Relaxed structures from a DFT study of MeSO3H adsorbed on bare TiN(100)

They can include metastable forms and reference structures, such as a clean host or a free molecule. Learned potentials proposed many of the starting structures, and made any amorphous part.

A slab (CH4N52O3STi52), relaxed in r2SCAN+rVV10 with the first 52 atoms held:
113
Lattice="10.77 0 0 0 10.77 0 0 0 27" pbc="T T F"
N 0 0 5
Ti 2.071 0.414 5
N 4.142 0.828 5
Ti 6.213 1.243 5
N 8.285 1.657 5
Ti 10.356 2.071 5
N 1.657 2.485 5
Ti 3.728 2.9 5
N 5.799 3.314 5
Ti 7.87 3.728 5
N 9.941 4.142 5
Ti 1.243 4.557 5
N 3.314 4.971 5
Ti 5.385 5.385 5
N 7.456 5.799 5
Ti 9.527 6.213 5
N 0.828 6.628 5
Ti 2.9 7.042 5
N 4.971 7.456 5
Ti 7.042 7.87 5
N 9.113 8.285 5
Ti 0.414 8.699 5
N 2.485 9.113 5
Ti 4.557 9.527 5
N 6.628 9.941 5
Ti 8.699 10.356 5
Ti 0 0 7.112
N 2.071 0.414 7.112
Ti 4.142 0.828 7.112
N 6.213 1.243 7.112
Ti 8.285 1.657 7.112
N 10.356 2.071 7.112
Ti 1.657 2.485 7.112
N 3.728 2.9 7.112
Ti 5.799 3.314 7.112
N 7.87 3.728 7.112
Ti 9.941 4.142 7.112
N 1.243 4.557 7.112
Ti 3.314 4.971 7.112
N 5.385 5.385 7.112
Ti 7.456 5.799 7.112
N 9.527 6.213 7.112
Ti 0.828 6.628 7.112
N 2.9 7.042 7.112
Ti 4.971 7.456 7.112
N 7.042 7.87 7.112
Ti 9.113 8.285 7.112
N 0.414 8.699 7.112
Ti 2.485 9.113 7.112
N 4.557 9.527 7.112
Ti 6.628 9.941 7.112
N 8.699 10.356 7.112
Ti 2.056 0.406 9.229
N 4.14 0.828 9.234
Ti 6.217 1.251 9.212
N 8.285 1.654 9.238
Ti 10.354 2.051 9.226
N 1.657 2.486 9.237
Ti 3.737 2.899 9.214
N 5.801 3.314 9.233
Ti 7.863 3.728 9.213
N 9.94 4.14 9.235
Ti 1.244 4.558 9.222
N 3.315 4.971 9.233
Ti 5.388 5.378 9.214
N 7.458 5.8 9.236
Ti 9.524 6.235 9.23
N 0.825 6.629 9.236
Ti 2.893 7.042 9.224
N 4.976 7.457 9.233
Ti 7.06 7.872 9.227
Ti 0.404 8.706 9.219
N 2.483 9.111 9.236
Ti 4.552 9.53 9.222
N 6.629 9.943 9.238
Ti 8.72 10.345 9.219
N 9.115 8.286 9.258
N 0.004 10.768 9.258
Ti 4.143 0.841 11.224
Ti 8.263 1.655 11.234
Ti 1.666 2.505 11.229
Ti 5.801 3.312 11.227
Ti 9.933 4.117 11.223
Ti 3.329 4.973 11.224
Ti 7.462 5.784 11.229
Ti 0.838 6.523 11.217
Ti 4.996 7.45 11.223
Ti 2.59 9.123 11.216
Ti 6.603 9.958 11.234
Ti 10.754 0.113 11.324
Ti 8.999 8.279 11.324
N 8.686 10.366 11.274
N 2.082 0.416 11.376
N 6.21 1.253 11.365
N 10.347 2.087 11.382
N 3.736 2.901 11.377
N 7.861 3.73 11.376
N 1.25 4.545 11.393
N 5.385 5.379 11.376
N 9.529 6.205 11.377
N 2.904 7.036 11.382
N 7.026 7.865 11.382
N 4.566 9.534 11.394
N 0.453 8.673 11.453
H 0.384 8.719 12.474
O 9.159 8.591 13.496
O 10.527 10.617 13.492
S 9.334 9.948 14.079
O 8.137 10.758 14.088
H 10.691 9.039 15.775
C 9.789 9.645 15.759
H 8.963 9.122 16.236
H 9.96 10.608 16.235

A slab (CH4N52O3STi52), relaxed in r2SCAN+rVV10 with the first 52 atoms held:
113
Lattice="10.77 0 0 0 10.77 0 0 0 27" pbc="T T F"
N 0 0 5
Ti 2.071 0.414 5
N 4.142 0.828 5
Ti 6.213 1.243 5
N 8.285 1.657 5
Ti 10.356 2.071 5
N 1.657 2.485 5
Ti 3.728 2.9 5
N 5.799 3.314 5
Ti 7.87 3.728 5
N 9.941 4.142 5
Ti 1.243 4.557 5
N 3.314 4.971 5
Ti 5.385 5.385 5
N 7.456 5.799 5
Ti 9.527 6.213 5
N 0.828 6.628 5
Ti 2.9 7.042 5
N 4.971 7.456 5
Ti 7.042 7.87 5
N 9.113 8.285 5
Ti 0.414 8.699 5
N 2.485 9.113 5
Ti 4.557 9.527 5
N 6.628 9.941 5
Ti 8.699 10.356 5
Ti 0 0 7.112
N 2.071 0.414 7.112
Ti 4.142 0.828 7.112
N 6.213 1.243 7.112
Ti 8.285 1.657 7.112
N 10.356 2.071 7.112
Ti 1.657 2.485 7.112
N 3.728 2.9 7.112
Ti 5.799 3.314 7.112
N 7.87 3.728 7.112
Ti 9.941 4.142 7.112
N 1.243 4.557 7.112
Ti 3.314 4.971 7.112
N 5.385 5.385 7.112
Ti 7.456 5.799 7.112
N 9.527 6.213 7.112
Ti 0.828 6.628 7.112
N 2.9 7.042 7.112
Ti 4.971 7.456 7.112
N 7.042 7.87 7.112
Ti 9.113 8.285 7.112
N 0.414 8.699 7.112
Ti 2.485 9.113 7.112
N 4.557 9.527 7.112
Ti 6.628 9.941 7.112
N 8.699 10.356 7.112
N -0.001 0 9.243
Ti 2.069 0.41 9.219
N 4.141 0.828 9.238
Ti 6.213 1.244 9.22
N 8.286 1.659 9.24
Ti 10.353 2.084 9.228
N 1.655 2.486 9.238
Ti 3.727 2.897 9.219
N 5.802 3.315 9.239
Ti 7.882 3.73 9.228
N 9.941 4.143 9.247
Ti 1.231 4.563 9.234
N 3.313 4.97 9.235
Ti 5.387 5.384 9.214
N 7.459 5.8 9.239
Ti 9.536 6.205 9.227
N 0.828 6.627 9.232
Ti 2.891 7.041 9.224
N 4.969 7.456 9.238
Ti 7.043 7.872 9.217
N 9.114 8.284 9.238
Ti 0.416 8.686 9.233
N 2.484 9.111 9.24
Ti 4.555 9.528 9.221
N 6.627 9.943 9.237
Ti 8.699 10.361 9.217
Ti 10.768 0.001 11.232
Ti 4.142 0.83 11.229
Ti 8.286 1.657 11.232
Ti 1.657 2.477 11.221
Ti 5.802 3.314 11.228
Ti 3.33 4.972 11.216
Ti 7.45 5.801 11.227
Ti 4.972 7.457 11.227
Ti 9.102 8.293 11.22
Ti 2.485 9.113 11.231
Ti 6.625 9.943 11.228
Ti 9.936 4.144 11.295
N 9.514 6.226 11.348
Ti 0.835 6.617 11.257
N 2.072 0.412 11.385
N 6.212 1.243 11.383
N 10.359 2.064 11.384
N 3.729 2.898 11.391
N 7.862 3.728 11.375
N 1.258 4.551 11.373
N 5.386 5.386 11.383
N 2.908 7.04 11.38
N 7.04 7.874 11.382
N 0.409 8.699 11.413
N 4.556 9.528 11.384
N 8.695 10.358 11.382
O 9.996 4.412 13.62
O 0.615 6.507 13.646
H 1.995 4.189 13.801
H 0.049 7.286 13.806
S 0.036 5.237 14.478
C 1.558 4.418 14.776
H 1.311 3.503 15.312
H 2.198 5.066 15.37
O 10.225 5.745 15.678

A slab (CH4N52O3STi52), relaxed in r2SCAN+rVV10 with the first 52 atoms held:
113
Lattice="10.77 0 0 0 10.77 0 0 0 27" pbc="T T F"
N 0 0 5
Ti 2.071 0.414 5
N 4.142 0.828 5
Ti 6.213 1.243 5
N 8.285 1.657 5
Ti 10.356 2.071 5
N 1.657 2.485 5
Ti 3.728 2.9 5
N 5.799 3.314 5
Ti 7.87 3.728 5
N 9.941 4.142 5
Ti 1.243 4.557 5
N 3.314 4.971 5
Ti 5.385 5.385 5
N 7.456 5.799 5
Ti 9.527 6.213 5
N 0.828 6.628 5
Ti 2.9 7.042 5
N 4.971 7.456 5
Ti 7.042 7.87 5
N 9.113 8.285 5
Ti 0.414 8.699 5
N 2.485 9.113 5
Ti 4.557 9.527 5
N 6.628 9.941 5
Ti 8.699 10.356 5
Ti 0 0 7.112
N 2.071 0.414 7.112
Ti 4.142 0.828 7.112
N 6.213 1.243 7.112
Ti 8.285 1.657 7.112
N 10.356 2.071 7.112
Ti 1.657 2.485 7.112
N 3.728 2.9 7.112
Ti 5.799 3.314 7.112
N 7.87 3.728 7.112
Ti 9.941 4.142 7.112
N 1.243 4.557 7.112
Ti 3.314 4.971 7.112
N 5.385 5.385 7.112
Ti 7.456 5.799 7.112
N 9.527 6.213 7.112
Ti 0.828 6.628 7.112
N 2.9 7.042 7.112
Ti 4.971 7.456 7.112
N 7.042 7.87 7.112
Ti 9.113 8.285 7.112
N 0.414 8.699 7.112
Ti 2.485 9.113 7.112
N 4.557 9.527 7.112
Ti 6.628 9.941 7.112
N 8.699 10.356 7.112
Ti 2.074 0.414 9.218
N 4.144 0.828 9.239
Ti 6.215 1.232 9.227
N 8.285 1.654 9.238
Ti 10.357 2.069 9.218
N 1.657 2.484 9.237
Ti 3.728 2.899 9.22
N 5.8 3.311 9.238
Ti 7.87 3.727 9.215
N 9.941 4.144 9.238
Ti 1.242 4.556 9.22
N 3.313 4.971 9.237
Ti 5.383 5.386 9.22
N 7.456 5.801 9.234
Ti 9.526 6.223 9.226
N 0.827 6.628 9.239
Ti 2.895 7.042 9.217
N 4.971 7.458 9.234
Ti 7.05 7.882 9.236
N 9.113 8.284 9.241
Ti 0.4 8.697 9.226
N 2.484 9.113 9.239
Ti 4.568 9.53 9.224
N 6.628 9.942 9.243
Ti 8.691 10.345 9.227
N 10.768 10.769 9.238
Ti 0.003 0.002 11.224
Ti 4.141 0.826 11.23
Ti 8.286 1.662 11.225
Ti 1.656 2.485 11.228
Ti 5.799 3.311 11.228
Ti 9.943 4.141 11.226
Ti 3.314 4.969 11.228
Ti 7.459 5.785 11.215
Ti 0.829 6.628 11.229
Ti 4.956 7.456 11.215
Ti 2.482 9.114 11.226
Ti 9.119 8.284 11.278
Ti 6.626 9.947 11.28
N 8.707 10.369 11.349
N 2.072 0.416 11.384
N 6.212 1.25 11.379
N 10.358 2.072 11.385
N 3.727 2.9 11.384
N 7.871 3.727 11.385
N 1.243 4.555 11.385
N 5.383 5.385 11.396
N 9.527 6.204 11.382
N 2.897 7.04 11.385
N 7.033 7.856 11.372
N 0.42 8.701 11.382
N 4.549 9.524 11.382
O 8.937 8.441 13.646
O 6.846 9.821 13.662
H 6.401 7.004 13.767
S 7.698 8.839 14.271
C 6.746 7.433 14.711
H 7.384 6.734 15.248
H 5.905 7.764 15.317
O 8.092 9.389 15.716
H 9.05 9.535 15.721

A slab (CH4N52O3STi52), relaxed in r2SCAN+rVV10 with the first 52 atoms held:
113
Lattice="10.77 0 0 0 10.77 0 0 0 27" pbc="T T F"
N 0 0 5
Ti 2.071 0.414 5
N 4.142 0.828 5
Ti 6.213 1.243 5
N 8.285 1.657 5
Ti 10.356 2.071 5
N 1.657 2.485 5
Ti 3.728 2.9 5
N 5.799 3.314 5
Ti 7.87 3.728 5
N 9.941 4.142 5
Ti 1.243 4.557 5
N 3.314 4.971 5
Ti 5.385 5.385 5
N 7.456 5.799 5
Ti 9.527 6.213 5
N 0.828 6.628 5
Ti 2.9 7.042 5
N 4.971 7.456 5
Ti 7.042 7.87 5
N 9.113 8.285 5
Ti 0.414 8.699 5
N 2.485 9.113 5
Ti 4.557 9.527 5
N 6.628 9.941 5
Ti 8.699 10.356 5
Ti 0 0 7.112
N 2.071 0.414 7.112
Ti 4.142 0.828 7.112
N 6.213 1.243 7.112
Ti 8.285 1.657 7.112
N 10.356 2.071 7.112
Ti 1.657 2.485 7.112
N 3.728 2.9 7.112
Ti 5.799 3.314 7.112
N 7.87 3.728 7.112
Ti 9.941 4.142 7.112
N 1.243 4.557 7.112
Ti 3.314 4.971 7.112
N 5.385 5.385 7.112
Ti 7.456 5.799 7.112
N 9.527 6.213 7.112
Ti 0.828 6.628 7.112
N 2.9 7.042 7.112
Ti 4.971 7.456 7.112
N 7.042 7.87 7.112
Ti 9.113 8.285 7.112
N 0.414 8.699 7.112
Ti 2.485 9.113 7.112
N 4.557 9.527 7.112
Ti 6.628 9.941 7.112
N 8.699 10.356 7.112
Ti 2.069 0.427 9.223
N 4.139 0.829 9.239
Ti 6.207 1.243 9.221
N 8.288 1.66 9.235
Ti 10.372 2.098 9.225
Ti 3.703 2.895 9.226
N 5.797 3.315 9.238
Ti 7.89 3.733 9.226
Ti 1.225 4.569 9.235
N 3.31 4.97 9.24
Ti 5.383 5.384 9.22
N 7.466 5.799 9.244
Ti 9.565 6.201 9.229
Ti 2.869 7.034 9.216
N 4.965 7.453 9.24
Ti 7.049 7.87 9.223
N 9.117 8.279 9.238
Ti 0.42 8.668 9.212
N 2.485 9.115 9.238
Ti 4.559 9.526 9.225
N 6.629 9.941 9.236
Ti 8.698 10.359 9.224
N 0.001 10.768 9.238
N 1.655 2.492 9.266
N 9.943 4.143 9.262
N 0.83 6.627 9.26
Ti -0.001 0.002 11.215
Ti 4.139 0.833 11.232
Ti 8.276 1.656 11.219
Ti 5.798 3.317 11.224
Ti 3.314 4.971 11.228
Ti 7.449 5.794 11.23
Ti 4.981 7.455 11.224
Ti 9.117 8.282 11.226
Ti 2.485 9.111 11.224
Ti 6.629 9.94 11.229
N 10.341 2.048 11.318
N 1.259 4.574 11.293
N 9.518 6.218 11.343
N 2.911 7.049 11.345
N 0.415 8.709 11.335
N 2.071 0.404 11.364
N 6.21 1.242 11.379
Ti 1.656 2.473 11.382
N 3.737 2.902 11.363
N 7.86 3.724 11.365
Ti 9.947 4.137 11.368
N 5.387 5.387 11.378
N 7.044 7.871 11.38
N 4.559 9.526 11.377
N 8.699 10.355 11.382
Ti 0.84 6.641 11.586
O 1.491 2.634 13.447
O 0.8 6.606 13.425
O 10.157 4.041 13.47
H 9.854 1.318 13.787
H 0.213 5.929 13.789
S 0.389 3.238 14.314
C 10.18 1.776 14.723
H 0.041 1.093 15.29
H 9.326 2.096 15.319

A slab (CH4N52O3STi52), relaxed in rev-vdW-DF2 with the first 52 atoms held:
113
Lattice="10.7851 0 0 0 10.7851 0 0 0 27.0378" pbc="T T F"
N 0 0 5.007
Ti 2.074 0.415 5.007
N 4.148 0.829 5.007
Ti 6.222 1.245 5.007
N 8.297 1.659 5.007
Ti 10.37 2.074 5.007
N 1.659 2.489 5.007
Ti 3.733 2.904 5.007
N 5.807 3.319 5.007
Ti 7.881 3.733 5.007
N 9.955 4.148 5.007
Ti 1.245 4.563 5.007
N 3.319 4.978 5.007
Ti 5.393 5.393 5.007
N 7.466 5.807 5.007
Ti 9.54 6.222 5.007
N 0.829 6.637 5.007
Ti 2.904 7.052 5.007
N 4.978 7.466 5.007
Ti 7.052 7.881 5.007
N 9.126 8.297 5.007
Ti 0.415 8.711 5.007
N 2.489 9.126 5.007
Ti 4.563 9.54 5.007
N 6.637 9.955 5.007
Ti 8.711 10.37 5.007
Ti 0 0 7.122
N 2.074 0.415 7.122
Ti 4.148 0.829 7.122
N 6.222 1.245 7.122
Ti 8.297 1.659 7.122
N 10.37 2.074 7.122
Ti 1.659 2.489 7.122
N 3.733 2.904 7.122
Ti 5.807 3.319 7.122
N 7.881 3.733 7.122
Ti 9.955 4.148 7.122
N 1.245 4.563 7.122
Ti 3.319 4.978 7.122
N 5.393 5.393 7.122
Ti 7.466 5.807 7.122
N 9.54 6.222 7.122
Ti 0.829 6.637 7.122
N 2.904 7.052 7.122
Ti 4.978 7.466 7.122
N 7.052 7.881 7.122
Ti 9.126 8.297 7.122
N 0.415 8.711 7.122
Ti 2.489 9.126 7.122
N 4.563 9.54 7.122
Ti 6.637 9.955 7.122
N 8.711 10.37 7.122
Ti 2.072 0.411 9.228
Ti 6.222 1.246 9.229
Ti 10.368 2.086 9.237
Ti 3.733 2.902 9.228
Ti 7.893 3.735 9.237
Ti 1.233 4.569 9.244
N 3.317 4.977 9.248
Ti 5.395 5.392 9.224
Ti 9.55 6.213 9.237
N 0.829 6.636 9.245
Ti 2.895 7.051 9.234
Ti 7.052 7.883 9.226
Ti 0.416 8.699 9.241
Ti 4.561 9.541 9.23
Ti 8.711 10.375 9.226
N -0.001 0 9.256
N 4.147 0.83 9.251
N 8.297 1.662 9.254
N 1.658 2.49 9.251
N 5.81 3.319 9.252
N 9.955 4.149 9.259
N 7.469 5.808 9.253
N 4.976 7.466 9.251
N 9.126 8.296 9.252
N 2.487 9.124 9.253
N 6.637 9.956 9.251
Ti 10.783 0 11.247
Ti 4.148 0.831 11.243
Ti 8.297 1.659 11.246
Ti 1.66 2.481 11.236
Ti 5.81 3.318 11.243
Ti 3.334 4.979 11.231
Ti 7.46 5.809 11.242
Ti 4.979 7.468 11.242
Ti 9.115 8.304 11.236
Ti 2.488 9.126 11.246
Ti 6.635 9.957 11.243
Ti 9.95 4.15 11.305
Ti 0.836 6.627 11.272
N 2.075 0.413 11.399
N 6.221 1.245 11.397
N 10.373 2.067 11.398
N 3.735 2.902 11.404
N 7.874 3.734 11.389
N 1.259 4.558 11.389
N 5.393 5.393 11.397
N 9.527 6.234 11.363
N 2.912 7.05 11.393
N 7.049 7.885 11.396
N 0.41 8.711 11.424
N 4.562 9.541 11.397
N 8.707 10.373 11.396
O 10.002 4.413 13.655
O 0.622 6.535 13.678
H 2.003 4.197 13.848
H 0.042 7.318 13.834
S 0.026 5.25 14.524
C 1.563 4.428 14.829
H 1.316 3.507 15.373
H 2.205 5.085 15.426
O 10.219 5.765 15.73

A slab (CH4N52O3STi52), relaxed in vdW-DF2 with the first 52 atoms held:
113
Lattice="11.0371 0 0 0 11.0371 0 0 0 27.6696" pbc="T T F"
N 0 0 5.124
Ti 2.122 0.424 5.124
N 4.245 0.849 5.124
Ti 6.367 1.274 5.124
N 8.491 1.698 5.124
Ti 10.613 2.122 5.124
N 1.698 2.547 5.124
Ti 3.821 2.972 5.124
N 5.943 3.396 5.124
Ti 8.065 3.821 5.124
N 10.188 4.245 5.124
Ti 1.274 4.67 5.124
N 3.396 5.094 5.124
Ti 5.519 5.519 5.124
N 7.641 5.943 5.124
Ti 9.763 6.367 5.124
N 0.849 6.792 5.124
Ti 2.972 7.217 5.124
N 5.094 7.641 5.124
Ti 7.217 8.065 5.124
N 9.339 8.491 5.124
Ti 0.424 8.915 5.124
N 2.547 9.339 5.124
Ti 4.67 9.763 5.124
N 6.792 10.188 5.124
Ti 8.915 10.613 5.124
Ti 0 0 7.288
N 2.122 0.424 7.288
Ti 4.245 0.849 7.288
N 6.367 1.274 7.288
Ti 8.491 1.698 7.288
N 10.613 2.122 7.288
Ti 1.698 2.547 7.288
N 3.821 2.972 7.288
Ti 5.943 3.396 7.288
N 8.065 3.821 7.288
Ti 10.188 4.245 7.288
N 1.274 4.67 7.288
Ti 3.396 5.094 7.288
N 5.519 5.519 7.288
Ti 7.641 5.943 7.288
N 9.763 6.367 7.288
Ti 0.849 6.792 7.288
N 2.972 7.217 7.288
Ti 5.094 7.641 7.288
N 7.217 8.065 7.288
Ti 9.339 8.491 7.288
N 0.424 8.915 7.288
Ti 2.547 9.339 7.288
N 4.67 9.763 7.288
Ti 6.792 10.188 7.288
N 8.915 10.613 7.288
Ti 2.12 0.42 9.445
Ti 6.368 1.274 9.447
Ti 3.819 2.969 9.445
Ti 5.521 5.518 9.44
Ti 7.218 8.068 9.444
Ti 4.668 9.764 9.448
Ti 8.915 10.618 9.443
N 0 -0.001 9.484
N 4.244 0.849 9.478
N 8.491 1.7 9.481
Ti 10.61 2.138 9.457
N 1.696 2.548 9.478
N 5.946 3.397 9.479
Ti 8.081 3.823 9.457
N 10.188 4.246 9.484
Ti 1.258 4.679 9.468
N 3.395 5.093 9.476
N 7.643 5.944 9.479
Ti 9.776 6.356 9.461
N 0.849 6.791 9.473
Ti 2.96 7.216 9.454
N 5.092 7.641 9.479
N 9.34 8.49 9.479
Ti 0.426 8.898 9.46
N 2.545 9.337 9.48
N 6.792 10.189 9.478
Ti 11.036 -0.001 11.518
Ti 4.246 0.851 11.514
Ti 8.491 1.695 11.517
Ti 1.699 2.538 11.506
Ti 5.948 3.396 11.513
Ti 3.414 5.094 11.502
Ti 7.632 5.946 11.511
Ti 5.093 7.643 11.512
Ti 9.329 8.498 11.509
Ti 2.547 9.342 11.517
Ti 6.789 10.188 11.513
N 8.057 3.82 11.646
Ti 10.179 4.244 11.578
N 1.29 4.663 11.646
N 9.748 6.38 11.617
Ti 0.855 6.783 11.552
N 2.981 7.216 11.649
N 2.124 0.423 11.654
N 6.366 1.273 11.652
N 10.616 2.115 11.654
N 3.823 2.969 11.658
N 5.519 5.519 11.652
N 7.214 8.069 11.65
N 0.42 8.917 11.676
N 4.67 9.765 11.652
N 8.911 10.614 11.652
O 10.257 4.519 14.007
O 0.652 6.671 14.021
H 2.039 4.281 14.3
H 0.157 7.479 14.279
S 0.017 5.36 14.899
C 1.572 4.516 15.255
H 1.303 3.608 15.794
H 2.186 5.176 15.863
O 10.448 5.896 16.103

A slab (CH4N52O3STi52), relaxed in rev-vdW-DF2 with the first 52 atoms held:
113
Lattice="10.7851 0 0 0 10.7851 0 0 0 27.0378" pbc="T T F"
N 0 0 5.007
Ti 2.074 0.415 5.007
N 4.148 0.829 5.007
Ti 6.222 1.245 5.007
N 8.297 1.659 5.007
Ti 10.37 2.074 5.007
N 1.659 2.489 5.007
Ti 3.733 2.904 5.007
N 5.807 3.319 5.007
Ti 7.881 3.733 5.007
N 9.955 4.148 5.007
Ti 1.245 4.563 5.007
N 3.319 4.978 5.007
Ti 5.393 5.393 5.007
N 7.466 5.807 5.007
Ti 9.54 6.222 5.007
N 0.829 6.637 5.007
Ti 2.904 7.052 5.007
N 4.978 7.466 5.007
Ti 7.052 7.881 5.007
N 9.126 8.297 5.007
Ti 0.415 8.711 5.007
N 2.489 9.126 5.007
Ti 4.563 9.54 5.007
N 6.637 9.955 5.007
Ti 8.711 10.37 5.007
Ti 0 0 7.122
N 2.074 0.415 7.122
Ti 4.148 0.829 7.122
N 6.222 1.245 7.122
Ti 8.297 1.659 7.122
N 10.37 2.074 7.122
Ti 1.659 2.489 7.122
N 3.733 2.904 7.122
Ti 5.807 3.319 7.122
N 7.881 3.733 7.122
Ti 9.955 4.148 7.122
N 1.245 4.563 7.122
Ti 3.319 4.978 7.122
N 5.393 5.393 7.122
Ti 7.466 5.807 7.122
N 9.54 6.222 7.122
Ti 0.829 6.637 7.122
N 2.904 7.052 7.122
Ti 4.978 7.466 7.122
N 7.052 7.881 7.122
Ti 9.126 8.297 7.122
N 0.415 8.711 7.122
Ti 2.489 9.126 7.122
N 4.563 9.54 7.122
Ti 6.637 9.955 7.122
N 8.711 10.37 7.122
Ti 2.072 0.429 9.232
Ti 6.216 1.244 9.229
N 8.3 1.662 9.247
Ti 10.387 2.1 9.236
Ti 3.708 2.899 9.235
Ti 7.901 3.738 9.234
Ti 1.226 4.575 9.245
Ti 5.391 5.391 9.228
Ti 9.578 6.209 9.239
Ti 2.873 7.044 9.225
Ti 7.058 7.881 9.231
Ti 0.421 8.68 9.221
Ti 4.566 9.54 9.232
N 6.638 9.955 9.249
Ti 8.71 10.373 9.232
N 0.001 10.783 9.249
N 4.145 0.83 9.252
N 1.657 2.495 9.277
N 5.805 3.319 9.251
N 9.957 4.149 9.274
N 3.314 4.976 9.253
N 7.476 5.807 9.257
N 0.831 6.635 9.275
N 4.972 7.464 9.252
N 9.13 8.291 9.251
N 2.488 9.128 9.251
Ti 10.783 0.001 11.227
Ti 4.146 0.833 11.246
Ti 8.287 1.657 11.232
Ti 5.806 3.321 11.237
Ti 3.32 4.978 11.241
Ti 7.459 5.803 11.243
Ti 4.986 7.466 11.238
Ti 9.129 8.294 11.239
Ti 2.49 9.126 11.237
Ti 6.638 9.953 11.242
N 10.356 2.051 11.334
N 1.261 4.579 11.311
N 2.074 0.403 11.378
N 6.219 1.243 11.393
Ti 1.658 2.476 11.392
N 3.743 2.906 11.378
N 7.871 3.728 11.379
Ti 9.96 4.141 11.381
N 5.394 5.394 11.392
N 9.53 6.226 11.357
N 2.915 7.059 11.36
N 7.054 7.881 11.393
N 0.415 8.721 11.35
N 4.565 9.539 11.391
N 8.711 10.37 11.395
Ti 0.841 6.652 11.597
O 0.789 6.615 13.443
O 1.501 2.623 13.47
O 10.168 4.052 13.499
H 9.842 1.298 13.782
H 0.206 5.918 13.807
S 0.384 3.223 14.346
C 10.173 1.745 14.729
H 0.023 1.049 15.292
H 9.315 2.065 15.335

A slab (CH4N52O3STi52), relaxed in vdW-DF2 with the first 52 atoms held:
113
Lattice="11.0371 0 0 0 11.0371 0 0 0 27.6696" pbc="T T F"
N 0 0 5.124
Ti 2.122 0.424 5.124
N 4.245 0.849 5.124
Ti 6.367 1.274 5.124
N 8.491 1.698 5.124
Ti 10.613 2.122 5.124
N 1.698 2.547 5.124
Ti 3.821 2.972 5.124
N 5.943 3.396 5.124
Ti 8.065 3.821 5.124
N 10.188 4.245 5.124
Ti 1.274 4.67 5.124
N 3.396 5.094 5.124
Ti 5.519 5.519 5.124
N 7.641 5.943 5.124
Ti 9.763 6.367 5.124
N 0.849 6.792 5.124
Ti 2.972 7.217 5.124
N 5.094 7.641 5.124
Ti 7.217 8.065 5.124
N 9.339 8.491 5.124
Ti 0.424 8.915 5.124
N 2.547 9.339 5.124
Ti 4.67 9.763 5.124
N 6.792 10.188 5.124
Ti 8.915 10.613 5.124
Ti 0 0 7.288
N 2.122 0.424 7.288
Ti 4.245 0.849 7.288
N 6.367 1.274 7.288
Ti 8.491 1.698 7.288
N 10.613 2.122 7.288
Ti 1.698 2.547 7.288
N 3.821 2.972 7.288
Ti 5.943 3.396 7.288
N 8.065 3.821 7.288
Ti 10.188 4.245 7.288
N 1.274 4.67 7.288
Ti 3.396 5.094 7.288
N 5.519 5.519 7.288
Ti 7.641 5.943 7.288
N 9.763 6.367 7.288
Ti 0.849 6.792 7.288
N 2.972 7.217 7.288
Ti 5.094 7.641 7.288
N 7.217 8.065 7.288
Ti 9.339 8.491 7.288
N 0.424 8.915 7.288
Ti 2.547 9.339 7.288
N 4.67 9.763 7.288
Ti 6.792 10.188 7.288
N 8.915 10.613 7.288
Ti 6.358 1.274 9.444
Ti 5.517 5.518 9.444
Ti 2.93 7.206 9.445
Ti 7.225 8.064 9.447
Ti 0.432 8.873 9.44
Ti 4.673 9.761 9.45
Ti 8.912 10.617 9.447
Ti 2.119 0.443 9.452
N 4.241 0.85 9.479
N 8.494 1.702 9.474
Ti 10.638 2.16 9.463
N 1.696 2.554 9.504
Ti 3.783 2.965 9.456
N 5.94 3.398 9.479
Ti 8.094 3.828 9.455
N 10.189 4.247 9.5
Ti 1.249 4.686 9.481
N 3.392 5.092 9.479
N 7.651 5.943 9.486
Ti 9.813 6.35 9.466
N 0.851 6.791 9.48
N 5.088 7.637 9.48
N 9.344 8.484 9.477
N 2.546 9.341 9.477
N 6.794 10.187 9.474
N 0 11.035 9.477
Ti 11.03 0 11.492
Ti 4.246 0.852 11.516
Ti 8.478 1.696 11.498
Ti 5.941 3.4 11.505
Ti 3.395 5.097 11.508
Ti 7.629 5.937 11.513
Ti 5.105 7.642 11.507
Ti 9.343 8.484 11.506
Ti 2.546 9.339 11.504
Ti 6.794 10.185 11.511
N 2.122 0.414 11.636
N 6.365 1.272 11.646
N 10.595 2.091 11.589
N 3.831 2.974 11.636
N 8.054 3.816 11.636
N 1.292 4.698 11.57
N 5.521 5.521 11.647
N 9.759 6.374 11.622
N 2.978 7.225 11.619
N 7.217 8.066 11.648
N 0.425 8.92 11.606
N 4.672 9.761 11.645
N 8.914 10.61 11.648
Ti 1.703 2.522 11.688
Ti 10.193 4.245 11.672
Ti 0.864 6.814 11.924
O 1.521 2.686 13.794
O 10.41 4.127 13.822
O 0.828 6.798 13.796
H 10.105 1.349 14.231
H 0.238 6.15 14.219
S 0.408 3.323 14.685
C 10.447 1.827 15.148
H 0.057 1.163 15.719
H 9.606 2.167 15.752
